Relaxed structures: Pnma CoB(110) on Fm-3m SnTe(100)

5 cells of CoB(110) on 6 of SnTe(100), with [1-1-2] along [01-3]; the film is strained by +3.3% and +1.2% in the plane and −1.4% along its normal. The learned potential PET-MAD placed the film on the substrate, for up to three pairs of terminations. DFT then relaxed up to 6 Å on each side of the interface, with the rest of the substrate held and the rest of the film rigid, and the same atoms of each slab alone.

The interface (80 B, 80 Co, 42 Sn and 42 Te atoms), relaxed in r2SCAN+rVV10:
244
Lattice="4.4811 8.9622 0 -8.9622 8.9622 0 0 0 44.8" pbc="T T F"
Te -2.25 6.713 7.128
Te 2.231 6.714 7.128
Te -6.732 11.195 7.128
Te -2.25 11.195 7.128
Te 2.231 11.195 7.128
Te -2.251 15.676 7.128
Sn 0 0.02 7.232
Sn -4.481 4.501 7.232
Sn 0 4.501 7.232
Sn -4.481 8.982 7.232
Sn 0 8.982 7.232
Sn -4.481 13.463 7.232
Te -0.016 4.472 10.216
Sn -2.249 6.725 10.15
Sn 2.232 6.725 10.15
Te -4.497 8.953 10.216
Te -0.016 8.953 10.216
Te 4.465 8.953 10.216
Sn -6.73 11.206 10.15
Sn -2.249 11.206 10.15
Sn 2.232 11.206 10.15
Te -4.497 13.434 10.216
Te -0.016 13.434 10.216
Sn -2.249 15.687 10.15
Sn 0 0 13.45
Te -2.241 2.241 13.45
Sn -4.481 4.481 13.45
Sn 0 4.481 13.45
Te -6.722 6.722 13.45
Te -2.24 6.722 13.45
Te 2.24 6.722 13.45
Sn -4.481 8.962 13.45
Sn 0 8.962 13.45
Te -6.722 11.203 13.45
Te -2.24 11.203 13.45
Sn -4.481 13.443 13.45
Te 0 0 16.618
Sn -2.24 2.24 16.618
Te -4.481 4.481 16.618
Te 0 4.481 16.618
Sn -6.722 6.722 16.618
Sn -2.24 6.722 16.618
Sn 2.24 6.722 16.618
Te -4.481 8.962 16.618
Te 0 8.962 16.618
Sn -6.722 11.203 16.618
Sn -2.24 11.203 16.618
Te -4.481 13.443 16.618
Sn 0 0 19.787
Te -2.241 2.241 19.787
Sn -4.481 4.481 19.787
Sn 0 4.481 19.787
Te -6.722 6.722 19.787
Te -2.24 6.722 19.787
Te 2.24 6.722 19.787
Sn -4.481 8.962 19.787
Sn 0 8.962 19.787
Te -6.722 11.203 19.787
Te -2.24 11.203 19.787
Sn -4.481 13.443 19.787
Te 0.035 4.489 22.801
Sn -6.78 6.882 22.828
Sn 2.166 6.851 22.838
Te 0.021 8.951 22.786
Sn -6.79 11.256 22.84
Te -4.484 13.421 22.77
Sn -2.331 6.816 22.877
Te -8.953 8.964 22.852
Te -4.494 8.956 22.914
Te -0.016 13.42 22.865
Sn -2.296 2.354 22.95
Sn -2.34 11.359 22.955
Sn -7.657 11.288 25.882
Te -2.612 15.043 25.859
Te -1.446 3.555 26.009
Te -1.811 9.043 25.982
Te -6.128 13.839 25.97
Sn -4.103 6.3 26.213
Te 2.01 8.729 26.151
Sn -3.001 11.813 26.347
Sn 0.161 6.179 26.736
Te -5.258 9.765 26.968
Sn -4.121 17.471 26.956
Sn 0.039 12.132 27.059
B 1.12 10.031 27.872
B -5.076 13.676 27.928
B 0.126 2.999 27.982
B -6.023 6.461 27.978
B -2.455 8.257 27.955
Co -1.973 2.585 28.258
Co 1.606 4.373 28.272
Co -4.562 7.85 28.34
Co -0.935 9.775 28.275
Co -3.646 15.117 28.299
Co -7.131 10.796 28.523
Co -4.432 5.401 28.697
Co 2.692 9.034 28.663
Co -3.529 12.609 28.726
Co -0.895 7.283 28.812
B -0.257 1.552 28.931
B -2.891 6.853 28.91
B -5.61 12.313 28.92
B 0.649 8.707 28.997
B -2.007 14.04 28.966
B 0.055 5.483 29.136
B -2.613 10.849 29.11
B -5.332 16.194 29.117
B -3.463 3.707 29.196
B -6.24 8.995 29.155
Co 1.567 6.923 29.546
Co -8.29 8.687 29.498
Co -4.707 10.493 29.453
Co -1.126 12.268 29.54
Co -2.017 5.127 29.569
Co -0.07 3.492 29.895
Co -6.34 7.06 29.91
Co -2.748 8.887 29.864
Co 0.857 10.643 29.899
Co -5.444 14.259 29.86
B 1.431 4.958 30.223
B -1.257 10.318 30.227
B -3.947 15.701 30.232
B -2.14 3.148 30.254
B -4.858 8.539 30.256
B -8.113 10.565 30.391
B -4.572 12.36 30.433
B -1.879 6.998 30.482
B 1.737 8.788 30.457
B -0.954 14.147 30.46
Co -1.201 1.303 30.789
Co -3.913 6.71 30.804
Co -0.317 8.507 30.842
Co -6.611 12.07 30.756
Co -3.011 13.868 30.815
Co -2.912 11.279 31.141
Co -3.777 4.125 31.196
Co -0.184 5.912 31.179
Co 3.402 7.709 31.161
Co -6.473 9.518 31.17
B 1.337 7.376 31.544
B -8.529 9.184 31.538
B -4.962 10.963 31.537
B -2.254 5.584 31.553
B -1.363 12.758 31.554
B 0.76 4.08 31.703
B -5.524 7.663 31.713
B -1.943 9.454 31.708
B 1.658 11.233 31.704
B -4.625 14.827 31.7
Co -1.336 3.725 32.081
Co 2.25 5.524 32.065
Co -4.032 9.11 32.072
Co -0.463 10.908 32.068
Co -3.143 16.288 32.075
Co 0.637 2.091 32.437
Co -4.755 12.838 32.444
Co -5.646 5.677 32.458
Co -2.066 7.465 32.462
Co 1.531 9.255 32.459
B -1.475 1.749 32.827
B -4.164 7.127 32.827
B -0.579 8.919 32.827
B -6.853 12.504 32.827
B -3.268 14.296 32.827
B -1.154 5.596 33.001
B 2.43 7.389 33.001
B -7.428 9.181 33.001
B -3.843 10.974 33.001
B -0.258 12.766 33.001
Co -3.234 5.317 33.38
Co 0.351 7.11 33.38
Co 3.936 8.902 33.38
Co -5.922 10.695 33.38
Co -2.338 12.487 33.38
Co 0.52 4.524 33.714
Co -5.753 8.109 33.714
Co -2.168 9.901 33.714
Co 1.417 11.694 33.714
Co -4.857 15.278 33.714
B -1.541 4.219 34.099
B 2.044 6.012 34.099
B -4.229 9.596 34.099
B -0.644 11.389 34.099
B -3.333 16.766 34.099
B -4.851 6.299 34.295
B -1.266 8.092 34.295
B 2.319 9.884 34.295
B -7.539 11.677 34.295
B -3.954 13.469 34.295
Co -0.658 2.401 34.655
Co -3.347 7.778 34.655
Co 0.238 9.571 34.655
Co -6.036 13.156 34.655
Co -2.451 14.948 34.655
Co -1.353 6.082 34.989
Co 2.232 7.875 34.989
Co -7.626 9.667 34.989
Co -4.042 11.46 34.989
Co -0.457 13.252 34.989
B -3.514 5.773 35.368
B 0.071 7.565 35.368
B 3.656 9.357 35.368
B -6.203 11.15 35.368
B -2.618 12.942 35.368
B -0.46 4.271 35.595
B -6.733 7.856 35.595
B -3.148 9.648 35.595
B 0.436 11.441 35.595
B -5.837 15.025 35.595
Co -2.519 3.925 35.872
Co 1.066 5.718 35.872
Co -5.208 9.302 35.872
Co -1.623 11.095 35.872
Co -4.312 16.472 35.872
Co 1.169 3.215 36.269
Co -5.105 6.8 36.269
Co -1.52 8.592 36.269
Co 2.065 10.385 36.269
Co -4.209 13.97 36.269
B -0.895 2.887 36.709
B -3.583 8.264 36.709
B 0.002 10.056 36.709
B -6.272 13.641 36.709
B -2.687 15.434 36.709
Co -0.054 1.093 37.004
B -4.267 5.092 36.969
Co -2.743 6.47 37.004
B -0.682 6.884 36.969
Co 0.842 8.263 37.004
B 2.903 8.677 36.969
B -6.955 10.469 36.969
Co -5.431 11.848 37.004
B -3.371 12.261 36.969
Co -1.847 13.64 37.004
Co -0.834 4.954 37.396
Co 2.751 6.746 37.396
Co -7.107 8.538 37.396
Co -3.522 10.331 37.396
Co 0.062 12.123 37.396
B -2.78 4.596 37.728
B 0.805 6.389 37.728
B -5.468 9.974 37.728
B -1.883 11.766 37.728
B -4.572 17.143 37.728

The strained slab of Pnma CoB(110) alone (80 B and 80 Co atoms), relaxed in r2SCAN+rVV10:
160
Lattice="4.4811 8.9622 0 -8.9622 8.9622 0 0 0 23.04" pbc="T T F"
B 0.264 2.912 6.671
B -6.01 6.497 6.672
B -2.425 8.289 6.672
B 1.16 10.082 6.671
B -5.113 13.667 6.672
Co -1.848 2.501 6.975
Co 1.736 4.293 6.975
Co -4.537 7.877 6.975
Co -0.952 9.67 6.975
Co -3.64 15.047 6.975
B -0.231 1.441 7.445
Co -4.489 5.454 7.408
B -2.919 6.818 7.445
Co -0.904 7.247 7.408
B 0.665 8.611 7.445
Co 2.68 9.039 7.408
Co -7.178 10.832 7.408
B -5.608 12.196 7.445
Co -3.593 12.624 7.408
B -2.023 13.988 7.445
B -3.548 3.715 7.744
B 0.037 5.508 7.744
B 3.621 7.301 7.744
B -6.237 9.093 7.744
B -2.652 10.885 7.744
Co -2.031 5.146 8.162
Co 1.554 6.938 8.162
Co -8.305 8.731 8.162
Co -4.72 10.523 8.162
Co -1.135 12.315 8.162
Co -0.084 3.575 8.484
Co -6.357 7.16 8.484
Co -2.772 8.952 8.484
Co 0.812 10.744 8.484
Co -5.461 14.33 8.484
B -2.163 3.193 8.812
B 1.422 4.986 8.812
B -4.852 8.57 8.811
B -1.267 10.363 8.812
B -3.955 15.74 8.811
B 0.792 1.662 9.064
B -1.897 7.039 9.064
B 1.688 8.832 9.064
B -4.585 12.417 9.064
B -1.001 14.209 9.064
Co -1.229 1.395 9.419
Co -3.917 6.772 9.419
Co -0.333 8.565 9.419
Co -6.606 12.15 9.419
Co -3.021 13.942 9.419
Co -3.792 4.167 9.771
Co -0.207 5.959 9.771
Co 3.378 7.751 9.771
Co -6.48 9.544 9.771
Co -2.895 11.336 9.771
B -2.279 5.635 10.154
B 1.306 7.427 10.154
B -8.553 9.22 10.154
B -4.968 11.012 10.154
B -1.383 12.805 10.154
B 0.73 4.129 10.313
B -5.543 7.714 10.313
B -1.959 9.506 10.313
B 1.626 11.299 10.313
B -4.647 14.883 10.313
Co -1.373 3.791 10.678
Co 2.212 5.583 10.678
Co -4.062 9.168 10.678
Co -0.477 10.96 10.678
Co -3.166 16.337 10.678
Co 0.603 2.139 11.062
Co -5.67 5.724 11.062
Co -2.085 7.517 11.062
Co 1.499 9.309 11.062
Co -4.774 12.894 11.062
B -1.504 1.808 11.436
B -4.192 7.185 11.436
B -0.608 8.977 11.436
B -6.881 12.562 11.436
B -3.296 14.355 11.436
B -1.183 5.655 11.61
B 2.402 7.447 11.61
B -7.456 9.239 11.61
B -3.872 11.032 11.61
B -0.287 12.824 11.61
Co -3.262 5.376 11.989
Co 0.322 7.168 11.989
Co 3.907 8.961 11.989
Co -5.951 10.753 11.989
Co -2.366 12.545 11.989
Co 0.492 4.582 12.323
Co -5.782 8.167 12.323
Co -2.197 9.959 12.323
Co 1.388 11.752 12.323
Co -4.885 15.337 12.323
B -1.569 4.277 12.708
B 2.016 6.07 12.708
B -7.843 7.862 12.708
B -4.258 9.655 12.708
B -0.673 11.447 12.708
B -4.879 6.357 12.904
B -1.294 8.15 12.904
B 2.291 9.942 12.904
B -7.568 11.735 12.904
B -3.983 13.527 12.904
Co -0.687 2.459 13.264
Co -3.376 7.837 13.264
Co 0.209 9.629 13.264
Co -6.064 13.214 13.264
Co -2.479 15.006 13.264
Co -1.381 6.141 13.598
Co 2.203 7.933 13.598
Co -7.655 9.725 13.598
Co -4.07 11.518 13.598
Co -0.485 13.31 13.598
B -3.543 5.831 13.976
B 0.042 7.623 13.976
B 3.627 9.416 13.976
B -6.231 11.208 13.976
B -2.646 13.001 13.976
B -0.488 4.329 14.204
B -6.762 7.914 14.204
B -3.177 9.706 14.204
B 0.408 11.499 14.204
B -5.866 15.084 14.204
Co -2.548 3.983 14.481
Co 1.037 5.776 14.481
Co -5.236 9.361 14.481
Co -1.651 11.153 14.481
Co -4.34 16.53 14.481
Co 1.14 3.273 14.878
Co -5.133 6.858 14.878
Co -1.548 8.65 14.878
Co 2.036 10.443 14.878
Co -4.237 14.028 14.878
B -0.923 2.945 15.317
B -3.612 8.322 15.317
B -0.027 10.114 15.317
B -6.3 13.699 15.317
B -2.716 15.492 15.317
Co -0.083 1.151 15.612
B -4.295 5.15 15.578
Co -2.771 6.529 15.612
B -0.71 6.942 15.578
Co 0.813 8.321 15.612
B 2.874 8.735 15.578
B -6.984 10.527 15.578
Co -5.46 11.906 15.612
B -3.399 12.32 15.578
Co -1.875 13.698 15.612
Co -0.862 5.012 16.005
Co 2.723 6.804 16.005
Co -7.136 8.597 16.005
Co -3.551 10.389 16.005
Co 0.034 12.181 16.005
B -2.808 4.655 16.337
B 0.777 6.447 16.337
B -5.497 10.032 16.337
B -1.912 11.824 16.337
B -4.601 17.202 16.337

The interface (80 B, 80 Co, 42 Sn and 42 Te atoms), relaxed in r2SCAN+rVV10:
244
Lattice="4.4811 8.9622 0 -8.9622 8.9622 0 0 0 44.8" pbc="T T F"
Te -2.25 6.713 7.123
Te 2.231 6.714 7.123
Te -6.732 11.195 7.123
Te -2.25 11.195 7.123
Te 2.231 11.195 7.123
Te -2.251 15.676 7.123
Sn 0 0.02 7.227
Sn -4.481 4.501 7.227
Sn 0 4.501 7.227
Sn -4.481 8.982 7.227
Sn 0 8.982 7.227
Sn -4.481 13.463 7.227
Sn -2.249 6.725 10.145
Sn 2.232 6.725 10.145
Sn -6.73 11.206 10.145
Sn -2.249 11.206 10.145
Sn 2.232 11.206 10.145
Sn -2.249 15.687 10.145
Te -0.016 4.472 10.21
Te -4.497 8.953 10.21
Te -0.016 8.953 10.21
Te 4.465 8.953 10.21
Te -4.497 13.434 10.21
Te -0.016 13.434 10.21
Sn 0 0 13.444
Te -2.241 2.241 13.444
Sn -4.481 4.481 13.444
Sn 0 4.481 13.444
Te -6.722 6.722 13.444
Te -2.24 6.722 13.444
Te 2.24 6.722 13.444
Sn -4.481 8.962 13.444
Sn 0 8.962 13.444
Te -6.722 11.203 13.444
Te -2.24 11.203 13.444
Sn -4.481 13.443 13.444
Te 0 0 16.613
Sn -2.24 2.24 16.613
Te -4.481 4.481 16.613
Te 0 4.481 16.613
Sn -6.722 6.722 16.613
Sn -2.24 6.722 16.613
Sn 2.24 6.722 16.613
Te -4.481 8.962 16.613
Te 0 8.962 16.613
Sn -6.722 11.203 16.613
Sn -2.24 11.203 16.613
Te -4.481 13.443 16.613
Sn 0 0 19.781
Te -2.241 2.241 19.781
Sn -4.481 4.481 19.781
Sn 0 4.481 19.781
Te -6.722 6.722 19.781
Te -2.24 6.722 19.781
Te 2.24 6.722 19.781
Sn -4.481 8.962 19.781
Sn 0 8.962 19.781
Te -6.722 11.203 19.781
Te -2.24 11.203 19.781
Sn -4.481 13.443 19.781
Te -0.003 0.011 22.845
Sn -2.2 6.732 22.839
Sn 2.401 6.759 22.81
Te -4.5 8.987 22.837
Sn -6.643 6.774 22.875
Te -0.009 8.932 22.894
Sn -6.618 11.21 22.929
Sn -2.142 11.161 22.886
Sn 2.233 11.199 22.884
Te -4.459 13.439 22.884
Te -0.006 13.433 22.943
Te -0.05 4.482 22.996
Te 2.416 6.746 25.884
Te -6.544 11.18 25.902
Te -2.613 15.938 25.952
Sn 0.64 4.465 26.055
Te -2.585 11.089 26.052
Te 1.777 10.86 26.432
Sn -4.467 13.539 26.396
Sn -4.394 8.43 26.503
Sn 0.113 0.455 26.71
Te -2.307 5.888 26.811
Sn -0.002 8.468 26.842
Sn -0.725 13.359 26.753
Co -0.521 4.638 28.232
Co -6.782 8.083 28.245
Co 3.033 6.377 28.305
Co -3.252 9.964 28.267
Co 0.367 11.746 28.39
B -2.682 4.231 28.527
B 0.941 6.029 28.539
B -5.335 9.598 28.533
B -1.704 11.371 28.483
B -4.451 16.729 28.563
B 0.267 2.828 28.716
B -5.995 6.367 28.736
B 1.18 9.93 28.705
B -5.126 13.542 28.714
B -2.427 8.234 28.758
Co -1.719 2.461 29
Co 1.788 4.252 29.136
Co -4.433 7.82 29.142
Co -0.881 9.604 29.122
Co -3.54 14.992 29.139
Co 0.173 0.808 29.323
Co -2.515 6.247 29.324
Co 1.04 7.976 29.337
Co -1.599 13.366 29.311
Co -5.212 11.606 29.387
B -4.609 5.87 29.715
B -1.038 7.669 29.739
B 2.562 9.444 29.681
B -7.309 11.231 29.657
B -3.708 13.016 29.655
B -1.618 4.384 29.944
B 1.972 6.207 29.98
B -7.871 7.988 29.959
B -4.294 9.802 29.968
B -0.727 11.563 29.997
Co -3.687 4.128 30.337
Co -0.104 5.886 30.315
Co 3.483 7.684 30.324
Co -6.376 9.467 30.268
Co -2.776 11.287 30.295
Co 0.022 3.268 30.705
Co -6.232 6.872 30.719
Co -2.653 8.682 30.742
Co 0.948 10.479 30.703
Co -5.342 14.038 30.707
B -2.018 2.967 31.051
B 1.558 4.767 31.078
B -4.721 8.376 31.09
B -1.13 10.155 31.095
B -3.815 15.522 31.076
B -1.71 6.828 31.225
B 1.878 8.637 31.21
B -7.98 10.414 31.196
B -4.4 12.209 31.199
B -0.822 14.008 31.222
Co -1.111 1.119 31.581
Co -3.796 6.506 31.57
Co -0.21 8.298 31.583
Co -6.506 11.878 31.576
Co -2.908 13.669 31.572
Co -1.826 4.85 31.97
Co 1.752 6.658 31.972
Co -8.098 8.45 31.962
Co -4.524 10.255 31.966
Co -0.933 12.043 31.979
B -3.918 4.537 32.347
B -0.339 6.315 32.34
B 3.245 8.116 32.342
B -6.616 9.905 32.331
B -3.028 11.704 32.337
B -0.925 2.992 32.518
B -3.615 8.378 32.531
B -0.016 10.17 32.523
B -6.299 13.751 32.523
B -2.715 15.543 32.524
Co 0.587 4.462 32.883
Co -5.686 8.046 32.883
Co -2.101 9.839 32.883
Co 1.484 11.631 32.883
Co -4.79 15.216 32.883
Co 0.764 1.896 33.261
Co -1.925 7.274 33.261
Co 1.66 9.066 33.261
Co -4.614 12.651 33.261
Co -1.029 14.443 33.261
B -1.326 1.608 33.61
B -4.014 6.985 33.61
B -0.429 8.777 33.61
B -6.703 12.362 33.61
B -3.118 14.155 33.61
B -1.002 5.447 33.795
B 2.583 7.24 33.795
B -7.276 9.032 33.795
B -3.691 10.825 33.795
B -0.106 12.617 33.795
Co -3.113 5.147 34.158
Co 0.472 6.94 34.158
Co 4.057 8.732 34.158
Co -5.802 10.525 34.158
Co -2.217 12.317 34.158
Co -1.148 3.482 34.538
Co 2.437 5.274 34.538
Co -3.837 8.859 34.538
Co -0.252 10.651 34.538
Co -2.941 16.029 34.538
B 0.339 4.949 34.93
B -5.934 8.534 34.93
B -2.349 10.326 34.93
B 1.236 12.118 34.93
B -5.038 15.703 34.93
B -0.264 1.654 35.065
B -2.952 7.031 35.065
B 0.633 8.823 35.065
B -5.641 12.408 35.065
B -2.056 14.201 35.065
Co 1.251 3.147 35.39
Co -5.022 6.732 35.39
Co -1.438 8.525 35.39
Co 2.147 10.317 35.39
Co -4.126 13.902 35.39
Co -1.279 5.876 35.802
Co 2.306 7.668 35.802
Co -7.552 9.461 35.802
Co -3.967 11.253 35.802
Co -0.383 13.046 35.802
B -3.342 5.589 36.134
B 0.243 7.381 36.134
B 3.828 9.173 36.134
B -6.031 10.966 36.134
B -2.446 12.758 36.134
B -0.368 4.162 36.514
B -6.641 7.747 36.514
B -3.057 9.54 36.514
B 0.528 11.332 36.514
B -5.745 14.917 36.514
Co -2.453 3.788 36.724
Co 1.132 5.581 36.724
Co -5.142 9.166 36.724
Co -1.557 10.958 36.724
Co -4.245 16.335 36.724
Co -0.51 2.187 36.983
Co -3.199 7.564 36.983
Co 0.386 9.357 36.983
Co -5.887 12.942 36.983
Co -2.303 14.734 36.983
B 1.058 3.616 37.399
B -5.216 7.201 37.399
B -1.631 8.994 37.399
B 1.954 10.786 37.399
B -4.32 14.371 37.399
B -2.368 5.817 37.592
B 1.217 7.61 37.592
B -8.641 9.402 37.592
B -5.056 11.194 37.592
B -1.471 12.987 37.592
Co -4.408 5.463 37.722
Co -0.823 7.256 37.722
Co 2.762 9.048 37.722
Co -7.097 10.841 37.722
Co -3.512 12.633 37.722

The strained slab of Pnma CoB(110) alone (80 B and 80 Co atoms), relaxed in r2SCAN+rVV10:
160
Lattice="4.4811 8.9622 0 -8.9622 8.9622 0 0 0 22.4" pbc="T T F"
Co -0.574 4.613 6.495
Co 3.011 6.406 6.495
Co -6.847 8.198 6.495
Co -3.263 9.991 6.495
Co 0.322 11.783 6.495
B -2.618 4.237 6.665
B 0.966 6.029 6.665
B -5.307 9.614 6.665
B -1.722 11.406 6.665
B -4.411 16.784 6.665
B 0.23 2.877 6.857
B -6.043 6.462 6.857
B -2.458 8.254 6.857
B 1.126 10.047 6.857
B -5.147 13.632 6.857
Co -1.782 2.505 7.271
Co 1.802 4.298 7.271
Co -4.471 7.882 7.271
Co -0.886 9.675 7.271
Co -3.575 15.052 7.271
Co 0.157 0.919 7.527
Co -2.532 6.296 7.527
Co 1.053 8.088 7.527
Co -5.22 11.673 7.527
Co -1.635 13.466 7.527
B -4.626 5.896 7.747
B -1.041 7.689 7.747
B 2.543 9.481 7.747
B -7.315 11.274 7.747
B -3.73 13.066 7.747
B -1.62 4.485 8.114
B 1.965 6.277 8.114
B -7.893 8.069 8.114
B -4.308 9.862 8.114
B -0.724 11.654 8.114
Co -3.691 4.166 8.436
Co -0.106 5.958 8.436
Co 3.479 7.75 8.436
Co -6.379 9.543 8.436
Co -2.794 11.335 8.436
Co 0.023 3.326 8.862
Co -6.251 6.911 8.862
Co -2.666 8.703 8.862
Co 0.919 10.496 8.862
Co -5.355 14.081 8.862
B -2.042 3.029 9.207
B 1.543 4.822 9.207
B -4.731 8.407 9.207
B -1.146 10.199 9.207
B -3.835 15.576 9.207
B -1.735 6.884 9.329
B 1.849 8.677 9.329
B -8.009 10.469 9.329
B -4.424 12.261 9.329
B -0.839 14.054 9.329
Co -1.155 1.185 9.704
Co -3.844 6.562 9.704
Co -0.259 8.355 9.704
Co -6.532 11.94 9.704
Co -2.947 13.732 9.704
Co -1.86 4.917 10.101
Co 1.725 6.71 10.101
Co -8.134 8.502 10.101
Co -4.549 10.294 10.101
Co -0.964 12.087 10.101
B -3.955 4.589 10.466
B -0.37 6.382 10.466
B 3.214 8.174 10.466
B -6.644 9.966 10.466
B -3.059 11.759 10.466
B -0.951 3.057 10.659
B -3.64 8.434 10.659
B -0.055 10.227 10.659
B -6.329 13.812 10.659
B -2.744 15.604 10.659
Co 0.556 4.523 11.014
Co -5.718 8.108 11.014
Co -2.133 9.9 11.014
Co 1.452 11.693 11.014
Co -4.822 15.278 11.014
Co 0.732 1.958 11.392
Co -5.542 5.543 11.392
Co -1.957 7.335 11.392
Co 1.628 9.128 11.392
Co -4.645 12.713 11.392
B -1.357 1.669 11.741
B -4.046 7.047 11.741
B -0.461 8.839 11.741
B -6.735 12.424 11.741
B -3.15 14.216 11.741
B -1.034 5.509 11.926
B 2.551 7.301 11.926
B -7.307 9.094 11.926
B -3.723 10.886 11.926
B -0.138 12.678 11.926
Co -3.145 5.209 12.29
Co 0.44 7.001 12.29
Co 4.025 8.794 12.29
Co -5.833 10.586 12.29
Co -2.249 12.379 12.29
Co -1.18 3.543 12.669
Co 2.405 5.336 12.669
Co -3.869 8.921 12.669
Co -0.284 10.713 12.669
Co -2.972 16.09 12.669
B 0.308 5.01 13.062
B -5.966 8.595 13.062
B -2.381 10.388 13.062
B 1.204 12.18 13.062
B -5.07 15.765 13.062
B -0.295 1.715 13.197
B -2.984 7.093 13.197
B 0.601 8.885 13.197
B -5.672 12.47 13.197
B -2.088 14.262 13.197
Co 1.219 3.209 13.522
Co -5.054 6.794 13.522
Co -1.469 8.586 13.522
Co 2.115 10.379 13.522
Co -4.158 13.964 13.522
Co -1.31 5.937 13.933
Co 2.274 7.73 13.933
Co -7.584 9.522 13.933
Co -3.999 11.315 13.933
Co -0.414 13.107 13.933
B -3.374 5.65 14.265
B 0.211 7.442 14.265
B 3.796 9.235 14.265
B -6.062 11.027 14.265
B -2.477 12.82 14.265
B -0.4 4.224 14.645
B -6.673 7.809 14.645
B -3.088 9.601 14.645
B 0.496 11.394 14.645
B -5.777 14.979 14.645
Co -2.485 3.85 14.855
Co 1.1 5.642 14.855
Co -5.173 9.227 14.855
Co -1.588 11.02 14.855
Co -4.277 16.397 14.855
Co -0.542 2.249 15.114
Co -3.23 7.626 15.114
Co 0.354 9.418 15.114
Co -5.919 13.003 15.114
Co -2.334 14.796 15.114
B 1.026 3.678 15.53
B -5.247 7.263 15.53
B -1.663 9.055 15.53
B 1.922 10.848 15.53
B -4.351 14.432 15.53
B -2.399 5.879 15.723
B 1.186 7.671 15.723
B -8.673 9.464 15.723
B -5.088 11.256 15.723
B -1.503 13.049 15.723
Co -4.44 5.525 15.853
Co -0.855 7.318 15.853
Co 2.73 9.11 15.853
Co -7.128 10.902 15.853
Co -3.544 12.695 15.853
